Relaxed point defects in Sr6ScAlB6O18 (R-3)

Each is one defect in a periodic cell, named by the atoms that it adds and removes. Nearby atoms may have rearranged, and its site needn't be the most stable one. Unless it was free, the lattice is the bulk crystal's, which may come from another functional.

Al in place of one O atom (Al5B24O71Sc4Sr24, charge +2, atomic moments summing to 0.6 μB), loosely relaxed in r2SCAN:
128
Lattice="-6.0199 -10.4267 0 6.0199 -10.4267 0 0 -6.9512 12.0021" pbc="T T T"
Sr 2.401 -11.789 0.199
Sr 0.621 -16.883 0.267
Sr -2.551 -12.837 0.346
O -1.075 -14.949 0.462
O 1.666 -14.375 0.466
O -0.165 -12.297 0.477
Al 0.674 -2.162 0.597
B 1.293 -5.332 0.773
B 0.446 -8.873 0.853
B -1.948 -6.453 0.875
O 1.249 -3.947 1.028
O 4.365 -10.631 1.307
O 1.492 -9.638 1.29
O -3.133 -6.931 1.324
O 0.573 -19.1 1.358
Al 0.154 -13.901 1.526
O -0.915 -2.481 1.54
O -2.931 -10.656 1.654
O -0.576 -8.513 1.725
O 1.64 -6.247 1.74
O -1.133 -5.662 1.681
O -1.535 -18.071 1.76
B -4.119 -11.276 2.03
B 4.761 -11.665 2.117
B -0.493 -18.825 2.216
O 0.446 -15.474 2.532
O -1.394 -13.442 2.531
O 1.345 -12.822 2.519
Sr -2.27 -15.939 2.81
Sr -0.509 -10.823 2.779
Sr 2.961 -15.059 2.862
Sc 0.011 -6.918 3.02
Sr -3.649 -8.517 3.235
O -4.633 -10.969 3.308
Sr 3.075 -9.433 3.301
O -0.432 -19.28 3.51
Sr -5.377 -13.499 3.504
O 4.762 -11.545 3.478
B -1.815 -13.325 3.848
B 0.493 -15.872 3.863
B 1.52 -12.568 3.871
O -3.024 -13.832 4.245
O 1.499 -16.691 4.285
O 1.648 -11.281 4.315
O 1.075 -8.249 4.284
O -1.651 -7.236 4.311
O 0.585 -5.389 4.353
Al -0.031 -20.864 4.486
O -0.547 -15.519 4.714
O 1.694 -13.644 4.734
O -1.033 -12.591 4.728
O -1.655 -9.6 4.714
O -2.921 -17.496 4.766
O 4.567 -14.631 4.765
B -1.437 -8.322 5.16
B 1.893 -7.564 5.183
B -0.461 -5.043 5.206
O 0.363 -22.4 5.508
O -1.563 -20.418 5.549
O 1.186 -19.795 5.46
Sr -3.067 -11.479 5.716
Sr -0.571 -17.824 5.752
Sr 3.634 -12.451 5.806
Sc 0.017 -13.925 6.013
Sr 3.076 -16.374 6.277
Sr -3.64 -15.412 6.268
Sr 0.574 -10.05 6.263
O -1.125 -8.109 6.499
O 1.529 -7.491 6.524
O -0.403 -5.427 6.521
B 0.439 -22.792 6.831
B 1.465 -19.542 6.792
B -1.922 -20.266 6.874
O 1.661 -18.261 7.231
O -4.583 -13.216 7.221
O 1.09 -15.22 7.311
O -1.672 -14.207 7.287
O 0.592 -12.339 7.318
O 2.894 -10.304 7.338
Al 0.003 -6.975 7.525
O -0.582 -22.435 7.705
O 1.666 -20.616 7.655
O -1.086 -19.532 7.716
O -1.675 -16.567 7.708
O -1.469 -11.159 7.684
O 3.104 -13.997 7.761
B -1.474 -15.287 8.144
B -0.483 -11.994 8.127
B 1.893 -14.476 8.173
O 4.471 -16.977 8.522
O -4.843 -16.278 8.508
Sr -0.595 -24.725 8.732
Sr 3.62 -19.402 8.677
O 0.377 -8.541 8.745
Sr -3.062 -18.404 8.795
Sc 0.002 -20.837 8.963
Sr 0.561 -16.973 9.207
Sr -3.03 -12.901 9.156
Sr 2.363 -11.874 9.288
O -1.195 -15.055 9.477
O 1.511 -14.331 9.494
O -0.477 -12.396 9.453
B 4.023 -16.752 9.802
B -4.575 -15.982 9.824
B 0.452 -8.793 10.085
O 0.661 -19.265 10.243
O 2.844 -17.27 10.234
O 1.027 -22.156 10.297
O -1.656 -21.097 10.28
O -4.426 -14.696 10.255
Al -0.049 -13.95 10.471
O 3.029 -20.902 10.575
O 4.782 -15.934 10.635
O -1.686 -23.442 10.741
O -4.401 -17.033 10.72
O 1.478 -9.487 10.728
O -1.368 -18.101 10.757
O -0.569 -8.544 11.013
B -1.419 -22.167 11.14
B 1.874 -21.411 11.098
B -0.316 -18.888 11.139
O 0.366 -15.447 11.531
O -1.618 -13.523 11.525
O 1.068 -12.715 11.487
Sr -0.959 -11.153 11.539
Sr -2.366 -15.983 11.759
Sr 2.862 -14.786 11.77
Sc -0.067 -27.389 11.983

Al in place of one O atom (Al5B24O71Sc4Sr24, charge +4, atomic moments summing to 0.4 μB), loosely relaxed in r2SCAN:
128
Lattice="-6.0199 -10.4267 0 6.0199 -10.4267 0 0 -6.9512 12.0021" pbc="T T T"
Sr 1.087 -17.26 0.174
Sr -2.918 -12.851 0.197
Sr 2.321 -11.877 0.236
O -1.161 -14.745 0.353
O -0.299 -12.238 0.505
O 1.476 -14.441 0.644
B 1.822 -5.44 0.694
Al -1.459 -16.426 0.929
B 0.575 -8.874 0.877
B -1.798 -6.414 0.922
O 0.584 -19.417 1.183
O 2.835 -6.293 1.248
O -4.901 -11.773 1.254
O 1.642 -9.629 1.285
O 1.602 -4.263 1.317
O -2.934 -7.003 1.404
Al -0.095 -13.81 1.538
O 4.703 -10.378 1.502
O 4.263 -12.782 1.555
O -2.89 -10.543 1.729
O -0.405 -8.469 1.77
O -1.045 -5.61 1.782
B -0.395 -19.764 2.045
B -4.095 -11.037 2.135
B 4.611 -11.664 2.209
O -0.32 -15.786 2.359
O -1.62 -13.393 2.555
O 1.082 -12.925 2.625
Sr 2.916 -14.896 2.817
Sr -0.584 -10.811 2.792
Sc -0.253 -6.965 3.169
O -0.475 -19.431 3.345
Sr -3.768 -8.439 3.294
Sr 0.558 -2.994 3.28
Sr -2.899 -15.689 3.413
O -4.539 -10.892 3.44
Sr 2.995 -9.44 3.439
O 4.823 -11.598 3.542
B 0.144 -15.957 3.702
B -1.912 -13.191 3.893
B 1.405 -12.593 3.932
O 1.302 -16.595 3.982
O 1.615 -11.289 4.284
O 1.009 -8.19 4.288
O 0.672 -5.365 4.304
O -3.148 -13.559 4.391
O -1.816 -7.236 4.362
Al -0.022 -20.899 4.561
O -0.696 -15.483 4.696
O 4.623 -14.624 4.669
O -1.019 -12.545 4.73
O -1.73 -9.598 4.708
O -2.91 -17.636 4.82
O 1.683 -13.64 4.802
B -1.557 -8.349 5.203
B 1.845 -7.561 5.212
B -0.401 -4.991 5.158
O 0.394 -22.43 5.546
O -1.563 -20.426 5.51
O 1.101 -19.714 5.472
Sr -0.599 -17.765 5.793
Sr 3.644 -12.473 5.8
Sr -3.085 -11.456 5.785
Sc -0.015 -13.915 6.034
Sr 3.066 -16.301 6.256
Sr 0.499 -10.069 6.272
Sr -3.728 -15.338 6.51
O -1.222 -8.102 6.501
O 1.473 -7.426 6.514
O -0.38 -5.396 6.47
B -1.953 -20.261 6.818
B 1.444 -19.469 6.79
B 0.441 -22.798 6.877
O 1.639 -18.191 7.222
O 1.074 -15.214 7.309
O -1.673 -14.176 7.345
O 0.587 -12.341 7.328
O 2.864 -10.293 7.258
O -4.578 -13.174 7.356
Al -0.052 -7.005 7.502
O 1.659 -20.552 7.644
O -0.605 -22.44 7.714
O -1.122 -19.506 7.656
O -1.694 -16.531 7.764
O 3.136 -14.056 7.754
O -1.462 -11.17 7.765
B -1.449 -15.254 8.2
B 1.908 -14.499 8.165
B -0.441 -11.979 8.191
O 4.449 -16.964 8.483
O -4.908 -16.318 8.523
O 0.343 -8.586 8.501
Sr -0.562 -24.769 8.749
Sr 3.603 -19.445 8.74
Sr -3.118 -18.462 8.715
Sc -0.041 -20.754 8.87
Sr 0.563 -16.99 9.213
Sr -2.899 -12.828 9.246
Sr 2.355 -11.861 9.223
O -1.114 -15.019 9.517
O 1.557 -14.363 9.497
O -0.366 -12.339 9.526
B 4.145 -16.881 9.816
B -4.477 -16.059 9.794
B 0.412 -9.006 9.801
O -1.619 -21.265 10.08
O -4.183 -14.783 10.176
O 0.613 -19.282 10.297
O 2.931 -17.333 10.276
O 1.447 -9.756 10.277
O 0.63 -22.107 10.534
Al 0.023 -13.904 10.513
O 2.856 -21.162 10.708
O -1.462 -18.162 10.688
O -4.242 -17.119 10.671
O 5.002 -16.19 10.671
O -0.64 -8.659 10.669
O -1.319 -23.563 11.031
B -0.955 -22.131 10.959
B -0.416 -18.899 11.149
B 1.676 -21.481 11.285
O 0.421 -15.5 11.544
Sr 2.914 -15.099 11.513
O -1.484 -13.458 11.589
O 1.216 -12.824 11.562
Sr -2.196 -16.017 11.733
Sr -0.574 -10.914 11.787
Sc 0.147 -7.112 11.801

Al in place of one O atom (Al5B24O71Sc4Sr24, charge -2, atomic moments summing to 0.6 μB), loosely relaxed in r2SCAN:
128
Lattice="-6.0199 -10.4267 0 6.0199 -10.4267 0 0 -6.9512 12.0021" pbc="T T T"
Sr 0.561 -16.982 0.277
Sr 2.358 -11.894 0.322
Sr -2.918 -12.907 0.352
O -1.134 -15.044 0.468
O 1.544 -14.369 0.487
O -0.351 -12.343 0.477
B 0.401 -8.905 0.855
B -1.93 -6.404 0.851
B 1.459 -5.622 0.852
O 4.176 -10.575 1.235
O 1.407 -9.714 1.292
O -3.141 -6.88 1.278
O 1.631 -4.335 1.261
O 0.655 -19.468 1.378
Al -0.01 -13.914 1.531
O 4.401 -12.988 1.644
O -1.315 -18.092 1.666
O -0.617 -8.518 1.718
O 1.698 -6.679 1.727
O -1.11 -5.674 1.707
Al -4.736 -10.963 1.765
O -2.829 -10.541 1.852
B 4.848 -11.651 1.983
B -0.397 -18.954 2.181
O 0.435 -15.491 2.524
O -1.509 -13.517 2.485
O 1.18 -12.797 2.531
Sr 2.965 -14.856 2.709
Sr -2.341 -15.832 2.82
Sr -0.559 -10.853 2.823
B -3.244 -11.66 2.877
Sc 0.01 -6.957 2.996
Sr 3.102 -9.468 3.244
Sr -3.604 -8.402 3.308
Sr 0.605 -3.063 3.277
O 4.871 -11.437 3.443
O -0.369 -19.257 3.521
B -2.214 -12.95 3.641
O -4.454 -10.792 3.587
B 0.494 -15.879 3.848
B 1.452 -12.557 3.863
O 1.514 -16.683 4.279
O -3.131 -13.868 4.326
O 1.664 -11.277 4.311
O 1.084 -8.278 4.283
O -1.645 -7.209 4.309
O 0.549 -5.375 4.268
Al -0.018 -20.851 4.549
O -2.902 -17.51 4.714
O -0.547 -15.552 4.707
O 4.522 -14.616 4.702
O 1.664 -13.635 4.713
O -1.087 -12.551 4.721
O -1.68 -9.556 4.75
B 1.907 -7.548 5.142
B -0.487 -5.01 5.121
B -1.452 -8.281 5.172
O 0.331 -22.418 5.553
O -1.571 -20.389 5.553
O 1.102 -19.713 5.587
Sr 3.646 -12.44 5.716
Sr -0.588 -17.787 5.763
Sr -3.071 -11.487 5.752
Sc -0.125 -13.85 5.891
Sr 3.045 -16.297 6.247
Sr -3.695 -15.323 6.219
Sr 0.541 -10.033 6.256
O -0.418 -5.378 6.448
O -1.159 -8.048 6.495
O 1.529 -7.391 6.461
B 0.415 -22.779 6.878
B -1.936 -20.263 6.878
B 1.432 -19.483 6.898
O 1.66 -18.203 7.328
O 1.029 -15.215 7.283
O -1.719 -14.181 7.295
O -4.598 -13.163 7.317
O 0.569 -12.321 7.305
O 2.873 -10.309 7.301
Al -0.014 -6.924 7.476
O -0.627 -22.419 7.733
O -1.113 -19.543 7.741
O -1.692 -16.543 7.716
O 3.066 -14.01 7.706
O 1.646 -20.563 7.752
O -1.462 -11.129 7.751
B -1.492 -15.258 8.144
B 1.845 -14.489 8.128
B -0.458 -11.967 8.167
O 4.421 -16.922 8.466
O -4.909 -16.193 8.459
O 0.393 -8.49 8.494
Sr -0.616 -24.719 8.722
Sr 3.631 -19.393 8.753
Sr -3.112 -18.399 8.773
Sc -0.025 -20.846 9.03
Sr 0.543 -16.942 9.263
Sr -2.953 -12.863 9.263
Sr 2.346 -11.907 9.27
O -1.203 -15.017 9.476
O 1.505 -14.371 9.471
O -0.401 -12.359 9.493
B 4.038 -16.723 9.774
B -4.592 -15.977 9.79
B 0.431 -8.933 9.8
O 1.432 -9.744 10.245
O 1.051 -22.164 10.306
O -1.684 -21.15 10.298
O 0.573 -19.255 10.282
O 2.872 -17.247 10.258
O -4.405 -14.699 10.258
Al -0.03 -13.925 10.505
O -4.38 -17.063 10.599
O 4.849 -15.934 10.58
O -0.654 -8.622 10.619
O -1.709 -23.502 10.722
O 3.101 -20.998 10.717
O -1.472 -18.095 10.742
B -1.47 -22.228 11.155
B 1.89 -21.45 11.161
B -0.451 -18.907 11.164
O 0.336 -15.489 11.524
O -1.573 -13.481 11.525
O 1.145 -12.844 11.535
Sc 5.781 -17.425 11.836
Sr -2.434 -15.989 11.788
Sr 2.92 -14.973 11.796
Sr -0.577 -10.843 11.772

Al in place of one Sr atom (Al5B24O72Sc4Sr23, charge +1), relaxed in r2SCAN:
128
Lattice="-6.0199 -10.4267 0 6.0199 -10.4267 0 0 -6.9512 12.0021" pbc="T T T"
Sc -0.031 -20.772 0.003
Sr 2.352 -11.854 0.228
Sr 0.604 -16.837 0.256
Sr -2.914 -12.838 0.254
O -1.114 -14.943 0.426
O 1.575 -14.33 0.456
O -0.308 -12.278 0.452
B -1.88 -6.358 0.847
B 0.485 -8.888 0.863
B 1.531 -5.441 0.885
O 1.505 -4.127 1.157
O 0.284 -19.04 1.314
O -4.964 -11.64 1.271
O 4.31 -10.678 1.29
O 1.517 -9.655 1.318
O -3.091 -6.833 1.263
Al 0.008 -13.885 1.476
O 4.404 -13.049 1.684
O -2.937 -10.444 1.707
O -0.541 -8.503 1.72
O -1.062 -5.641 1.727
O 1.901 -6.399 1.895
O -1.586 -17.723 2.118
B 4.564 -11.764 2.12
B -4.128 -10.962 2.139
B -0.575 -18.694 2.327
O -1.467 -13.267 2.448
O 0.424 -15.385 2.545
O 1.216 -12.754 2.512
Sr 2.917 -14.9 2.719
Sr -0.618 -10.859 2.724
Al -2.703 -16.576 3.003
Sc -0.06 -6.924 3.024
Sr -3.655 -8.382 3.228
Sr 0.497 -3.092 3.174
Sr 3.025 -9.584 3.326
O 4.839 -11.531 3.461
O -4.481 -10.868 3.473
O -0.458 -19.258 3.562
O -2.767 -14.908 3.596
B -1.919 -13.806 3.616
B 0.502 -15.869 3.833
B 1.42 -12.548 3.859
O 1.549 -16.688 4.193
O 1.509 -11.265 4.341
O 1.059 -8.259 4.268
O -1.657 -7.268 4.284
O 0.572 -5.352 4.302
Al -0.006 -20.875 4.509
O -2.956 -17.456 4.562
O 4.549 -14.615 4.724
O 1.6 -13.619 4.718
O -1.614 -9.62 4.744
O -0.463 -15.602 4.788
O -1.655 -13.122 4.793
B 1.857 -7.517 5.099
B -1.425 -8.329 5.161
B -0.452 -4.987 5.172
O 0.415 -22.456 5.468
O -1.56 -20.464 5.533
O 1.161 -19.761 5.522
Sr -0.535 -17.82 5.779
Sr 3.623 -12.493 5.79
Sr -3.067 -11.375 5.78
Sc -0.076 -13.983 6.011
Sr 3.079 -16.331 6.248
Sr -3.57 -15.333 6.208
Sr 0.59 -9.985 6.336
O 1.604 -7.359 6.43
O -1.122 -8.048 6.476
O -0.372 -5.367 6.492
B 0.487 -22.825 6.801
B 1.47 -19.495 6.845
B -1.908 -20.299 6.861
O -4.499 -13.193 7.213
O 1.664 -18.205 7.253
O 1.084 -15.21 7.322
O 0.563 -12.342 7.255
O 2.901 -10.327 7.304
O -1.677 -14.21 7.372
Al 0.021 -6.912 7.513
O -0.537 -22.461 7.668
O 1.701 -20.559 7.708
O -1.076 -19.562 7.694
O -1.645 -16.564 7.74
O 3.12 -14.014 7.735
O -1.438 -11.141 7.752
B -1.455 -15.29 8.208
B 1.911 -14.482 8.171
B -0.428 -11.978 8.156
O 4.49 -16.901 8.519
O -4.818 -16.249 8.518
O 0.408 -8.461 8.523
Sr 3.665 -19.367 8.746
Sr -0.548 -24.722 8.754
Sr -3.06 -18.413 8.771
Sc 0.014 -20.859 8.982
Sr -2.921 -12.862 9.246
Sr 0.599 -16.958 9.257
Sr 2.37 -11.869 9.272
O -1.136 -15.048 9.528
O 1.564 -14.346 9.506
O -0.322 -12.347 9.49
B 4.108 -16.764 9.839
B -4.546 -15.982 9.851
B 0.462 -8.839 9.856
O -1.671 -21.123 10.241
O 0.596 -19.26 10.246
O 1.107 -22.134 10.269
O 2.904 -17.245 10.268
O -4.355 -14.695 10.272
O 1.454 -9.683 10.275
Al 0.03 -13.91 10.524
O -1.643 -23.473 10.725
O 3.137 -20.934 10.694
O -1.447 -18.086 10.705
O -4.363 -17.035 10.743
O 4.913 -16.023 10.703
O -0.575 -8.471 10.712
B -1.438 -22.176 11.13
B 1.93 -21.405 11.126
B -0.421 -18.89 11.124
O 0.416 -15.477 11.538
O -1.498 -13.428 11.53
O 1.236 -12.873 11.628
Sr -2.326 -15.908 11.713
Sr -0.558 -10.826 11.687
Sr 2.954 -14.882 11.756

Al in place of one Sr atom (Al5B24O72Sc4Sr23, charge +2, atomic moments summing to 0.9 μB), loosely relaxed in r2SCAN:
128
Lattice="-6.0199 -10.4267 0 6.0199 -10.4267 0 0 -6.9512 12.0021" pbc="T T T"
Sc -0.034 -20.77 0.002
Sr 0.607 -16.856 0.241
Sr -2.924 -12.83 0.245
Sr 2.368 -11.84 0.208
O -1.106 -14.928 0.422
O -0.304 -12.265 0.443
O 1.576 -14.332 0.463
B 0.474 -8.882 0.866
B -1.885 -6.349 0.857
B 1.531 -5.445 0.892
O 1.523 -4.133 1.179
O 0.303 -19.046 1.318
O -4.969 -11.648 1.266
O 4.307 -10.664 1.291
O 1.5 -9.656 1.322
O -3.098 -6.812 1.289
Al 0.016 -13.846 1.444
O 4.401 -13.036 1.675
O -2.941 -10.452 1.706
O -0.553 -8.492 1.723
O -1.062 -5.628 1.727
O 1.893 -6.413 1.897
O -1.583 -17.739 2.106
B 4.561 -11.752 2.118
B -4.134 -10.973 2.134
B -0.57 -18.709 2.321
O -1.467 -13.266 2.437
O 0.395 -15.376 2.538
O 1.213 -12.759 2.51
Sr 2.955 -14.844 2.702
Sr -0.614 -10.844 2.716
Al -2.712 -16.623 2.988
Sc -0.07 -6.921 3.029
Sr -3.647 -8.423 3.223
Sr 0.481 -3.075 3.164
Sr 3.02 -9.599 3.317
O 4.828 -11.529 3.462
O -4.482 -10.881 3.47
O -0.461 -19.26 3.562
O -2.661 -14.975 3.609
B -1.88 -13.826 3.606
B 0.497 -15.851 3.8
B 1.407 -12.554 3.86
O 1.531 -16.66 4.186
O 1.494 -11.276 4.349
O 1.043 -8.263 4.267
O -1.677 -7.261 4.286
O 0.587 -5.343 4.298
Al -0.009 -20.883 4.502
O -2.958 -17.488 4.552
O 4.553 -14.618 4.719
O 1.588 -13.633 4.712
O -1.626 -9.614 4.742
O -0.421 -15.647 4.805
O -1.598 -13.159 4.788
B 1.849 -7.53 5.097
B -1.436 -8.323 5.163
B -0.442 -4.984 5.165
O 0.413 -22.459 5.466
O -1.562 -20.464 5.539
O 1.159 -19.762 5.509
Sr -0.602 -17.899 5.808
Sr 3.628 -12.496 5.796
Sr -3.063 -11.385 5.776
Sc -0.043 -13.927 6.071
Sr -3.59 -15.343 6.229
Sr 3.111 -16.327 6.281
Sr 0.588 -9.979 6.344
O 1.602 -7.369 6.428
O -1.126 -8.042 6.476
O -0.36 -5.363 6.486
B 0.487 -22.825 6.8
B 1.475 -19.489 6.83
B -1.918 -20.317 6.869
O 1.653 -18.195 7.234
O -4.495 -13.19 7.211
O 1.088 -15.199 7.319
O 0.564 -12.329 7.274
O 2.893 -10.347 7.306
O -1.673 -14.208 7.365
Al 0.023 -6.911 7.514
O -0.533 -22.458 7.67
O 1.706 -20.548 7.698
O -1.09 -19.572 7.702
O -1.649 -16.56 7.733
O 3.127 -14.015 7.742
O -1.441 -11.137 7.753
B -1.457 -15.288 8.207
B 1.916 -14.476 8.179
B -0.437 -11.965 8.174
O 4.492 -16.893 8.515
O -4.812 -16.25 8.517
O 0.404 -8.46 8.52
Sr -0.548 -24.726 8.753
Sr 3.671 -19.369 8.757
Sr -3.062 -18.415 8.781
Sc 0.025 -20.855 8.974
Sr 0.598 -16.946 9.249
Sr -2.918 -12.859 9.251
Sr 2.36 -11.87 9.285
O -1.144 -15.043 9.526
O 1.56 -14.342 9.508
O -0.33 -12.342 9.501
B 4.111 -16.755 9.836
B -4.545 -15.984 9.851
B 0.454 -8.834 9.854
O -1.667 -21.122 10.241
O 0.598 -19.255 10.239
O 1.105 -22.132 10.273
O 2.902 -17.231 10.261
O -4.355 -14.696 10.273
O 1.447 -9.677 10.275
Al 0.025 -13.909 10.531
O -1.636 -23.468 10.737
O 3.134 -20.932 10.697
O -1.446 -18.081 10.698
O -4.361 -17.038 10.741
O 4.915 -16.015 10.701
O -0.581 -8.465 10.709
B -1.432 -22.169 11.127
B 1.929 -21.404 11.129
B -0.419 -18.883 11.113
O 0.409 -15.473 11.541
O -1.51 -13.431 11.54
O 1.227 -12.866 11.635
Sr -2.324 -15.91 11.717
Sr -0.561 -10.813 11.684
Sr 2.946 -14.888 11.753

B in place of one O atom (Al4B25O71Sc4Sr24, charge +1), loosely relaxed in r2SCAN:
128
Lattice="-6.0199 -10.4267 0 6.0199 -10.4267 0 0 -6.9512 12.0021" pbc="T T T"
Sr 0.55 -16.941 0.237
Sr -2.972 -12.836 0.288
Sr 2.241 -11.903 0.262
O -1.195 -15.021 0.493
O 1.505 -14.391 0.469
O -0.414 -12.363 0.472
B 0.379 -8.894 0.866
B -1.947 -6.411 0.861
B 1.449 -5.567 0.856
O 4.085 -10.649 1.077
O 1.382 -9.706 1.309
O -3.167 -6.896 1.277
O 1.61 -4.27 1.276
O 0.456 -19.836 1.421
Al -0.028 -13.917 1.507
O -1.267 -18.153 1.653
O 4.433 -13.011 1.684
B 4.863 -11.684 1.679
O -2.826 -10.667 1.723
O -0.653 -8.522 1.725
O 1.703 -6.629 1.727
O -1.135 -5.686 1.729
B -5.542 -10.996 1.841
B -0.404 -19.02 2.227
B -3.957 -10.946 2.411
O 0.386 -15.481 2.52
O -1.543 -13.473 2.539
O 1.151 -12.812 2.52
Sr 2.953 -14.865 2.722
Sr -2.313 -15.949 2.758
Sr -0.549 -10.85 2.784
O -0.498 -21.649 3.009
Sc 0.019 -6.956 3.002
Sr 3.078 -9.461 3.215
Sr -3.555 -8.305 3.34
Sr 0.581 -3.117 3.285
O -0.24 -19.159 3.57
B 1.476 -12.568 3.842
O -4.083 -10.736 3.761
B 0.479 -15.832 3.855
B -1.9 -13.333 3.865
O 1.516 -16.608 4.295
O -3.104 -13.817 4.299
O 1.739 -11.293 4.267
O 1.119 -8.276 4.265
O -1.611 -7.209 4.335
O 0.597 -5.375 4.291
Al 0.177 -20.784 4.582
O -2.86 -17.53 4.698
O -0.566 -15.493 4.714
O 4.592 -14.587 4.717
O 1.669 -13.639 4.709
O -1.068 -12.611 4.722
O -1.569 -9.576 4.728
B 1.942 -7.554 5.13
B -1.391 -8.303 5.177
B -0.438 -5.008 5.151
O -1.498 -20.506 5.429
O 0.388 -22.424 5.472
O 1.179 -19.663 5.618
Sr -0.546 -17.751 5.781
Sr 3.601 -12.501 5.821
Sr -3.005 -11.485 5.839
Sc 0.001 -13.914 6.011
Sr 3.093 -16.344 6.285
Sr -3.651 -15.361 6.266
Sr 0.596 -10.023 6.25
O -1.122 -8.068 6.503
O 1.562 -7.397 6.451
O -0.372 -5.382 6.475
B 0.446 -22.798 6.811
B -1.877 -20.314 6.762
B 1.467 -19.46 6.943
O 2.93 -10.344 7.206
O 1.067 -15.216 7.307
O -1.677 -14.175 7.294
O -4.565 -13.176 7.26
O 0.605 -12.326 7.31
O 1.681 -18.188 7.385
Al 0.017 -6.95 7.486
O -1.07 -19.573 7.622
O -0.598 -22.441 7.663
O -1.677 -16.536 7.724
O 1.67 -20.566 7.765
O 3.103 -14.039 7.758
O -1.419 -11.125 7.751
B -1.479 -15.253 8.157
B 1.883 -14.503 8.18
B -0.431 -11.967 8.173
O 4.444 -16.938 8.463
O -4.86 -16.268 8.516
O 0.433 -8.522 8.491
Sr -0.55 -24.719 8.737
Sr -3.07 -18.44 8.704
Sr 3.654 -19.399 8.752
Sc -0.025 -20.865 8.991
Sr 0.528 -16.962 9.271
Sr -2.954 -12.889 9.267
Sr 2.348 -11.895 9.289
O -1.201 -15.01 9.488
O 1.512 -14.373 9.504
O -0.387 -12.363 9.495
B 4 -16.725 9.738
B 0.458 -8.948 9.797
B -4.59 -16.042 9.85
O 2.844 -17.246 10.227
O 1.036 -22.192 10.282
O -1.693 -21.129 10.303
O 0.525 -19.275 10.274
O -4.379 -14.77 10.315
O 1.462 -9.73 10.281
Al -0.033 -13.916 10.519
O 4.805 -15.936 10.576
O -0.643 -8.643 10.609
O -1.703 -23.486 10.728
O 3.071 -20.998 10.709
O -1.525 -18.126 10.728
O -4.453 -17.13 10.714
B 1.865 -21.466 11.139
B -0.506 -18.94 11.145
B -1.491 -22.208 11.163
O 0.324 -15.476 11.538
O -1.586 -13.465 11.533
O 1.135 -12.8 11.544
Sc 5.722 -17.387 11.699
Sr -2.396 -15.969 11.727
Sr -0.631 -10.889 11.739
Sr 2.882 -14.944 11.767

B in place of one O atom (Al4B25O71Sc4Sr24, charge +3), loosely relaxed in r2SCAN:
128
Lattice="-6.0199 -10.4267 0 6.0199 -10.4267 0 0 -6.9512 12.0021" pbc="T T T"
Sr 0.632 -16.852 0.224
Sr -2.879 -12.958 0.221
Sr 2.33 -11.887 0.249
O -1.159 -14.959 0.44
O 1.547 -14.355 0.461
O -0.333 -12.31 0.474
B 0.501 -8.908 0.866
B -1.895 -6.374 0.879
B 1.461 -5.621 0.863
O 0.368 -19.285 1.221
O -4.839 -11.782 1.164
O 1.555 -9.687 1.286
O -3.104 -6.872 1.302
O 1.648 -4.331 1.29
Al 0.005 -13.884 1.499
O 4.827 -10.695 1.575
O -1.482 -17.733 1.679
O 4.281 -13.02 1.695
O -0.543 -8.588 1.735
O 1.663 -6.686 1.732
O -1.086 -5.644 1.748
B -0.705 -18.694 2.023
B -4.222 -10.947 2.019
O -2.989 -10.48 2.001
B -0.252 -20.219 2.288
B 4.595 -11.895 2.33
O 0.367 -15.433 2.514
O -1.542 -13.4 2.507
O 1.182 -12.785 2.518
Sr -2.461 -15.807 2.817
Sr 2.904 -14.944 2.76
Sr -0.556 -10.851 2.79
Sc 0.007 -6.973 3.02
O 0.829 -20.825 3.061
Sr 0.566 -3.227 3.249
Sr 2.954 -9.393 3.33
Sr -3.556 -8.324 3.305
O 4.77 -11.716 3.669
B 0.397 -15.836 3.83
B -1.896 -13.264 3.836
B 1.455 -12.56 3.853
O 1.371 -16.705 4.26
O -3.135 -13.675 4.264
O 1.644 -11.28 4.305
O 1.059 -8.262 4.337
O -1.646 -7.233 4.328
O 0.626 -5.399 4.324
O -2.881 -17.553 4.712
O -0.629 -15.46 4.698
O 4.591 -14.649 4.714
O 1.665 -13.647 4.703
O -1.042 -12.593 4.706
Al -0.07 -21.035 4.75
O -1.711 -9.592 4.764
B -1.451 -8.316 5.193
B 1.913 -7.535 5.177
B -0.43 -5.037 5.175
O 1.075 -19.772 5.412
O 0.563 -22.5 5.497
O -1.568 -20.365 5.466
Sr -0.572 -17.677 5.836
Sr 3.557 -12.524 5.838
Sr -2.931 -11.555 5.896
Sc 0.007 -13.911 6.008
Sr 3.099 -16.341 6.269
Sr -3.641 -15.354 6.292
Sr 0.569 -10.014 6.293
O -1.142 -8.068 6.508
O 1.573 -7.377 6.499
O -0.368 -5.394 6.503
B -1.913 -20.251 6.829
B 1.433 -19.513 6.754
B 0.529 -22.852 6.859
O 1.646 -18.234 7.169
O 1.07 -15.236 7.294
O -1.657 -14.159 7.313
O -4.508 -13.22 7.345
O 0.622 -12.336 7.307
O 2.92 -10.32 7.254
Al 0.017 -6.954 7.504
O -0.554 -22.458 7.624
O 1.661 -20.584 7.605
O -1.067 -19.543 7.662
O -1.671 -16.517 7.739
O 3.12 -14.076 7.74
O -1.401 -11.137 7.772
B -1.454 -15.237 8.175
B 1.899 -14.527 8.163
B -0.402 -11.98 8.183
O 4.485 -16.938 8.533
O -4.843 -16.258 8.538
O 0.425 -8.53 8.497
Sr -0.557 -24.749 8.744
Sr 3.622 -19.408 8.704
Sr -3.058 -18.423 8.746
Sc 0.011 -20.861 8.966
Sr 0.569 -16.972 9.258
Sr -2.897 -12.881 9.312
Sr 2.381 -11.914 9.254
O -1.161 -15.007 9.505
O 1.542 -14.396 9.49
O -0.34 -12.363 9.505
B 4.089 -16.825 9.842
B -4.508 -15.99 9.839
B 0.468 -8.979 9.785
O -1.653 -21.147 10.233
O 1.096 -22.138 10.263
O 0.595 -19.281 10.27
O 2.887 -17.295 10.277
O -4.332 -14.731 10.314
O 1.464 -9.767 10.261
Al 0.017 -13.919 10.514
O -0.594 -8.614 10.646
O -1.609 -23.496 10.708
O 3.126 -20.945 10.715
O -1.454 -18.108 10.722
O -4.274 -17.088 10.697
O 4.923 -16.143 10.744
B -1.429 -22.203 11.118
B 1.915 -21.415 11.13
B -0.431 -18.912 11.14
O 0.39 -15.49 11.541
O 1.196 -12.824 11.534
O -1.519 -13.453 11.557
Sr -2.274 -15.925 11.73
Sr 2.903 -14.875 11.667
Sr -0.576 -10.903 11.715
Sc 0.075 -7.072 11.722
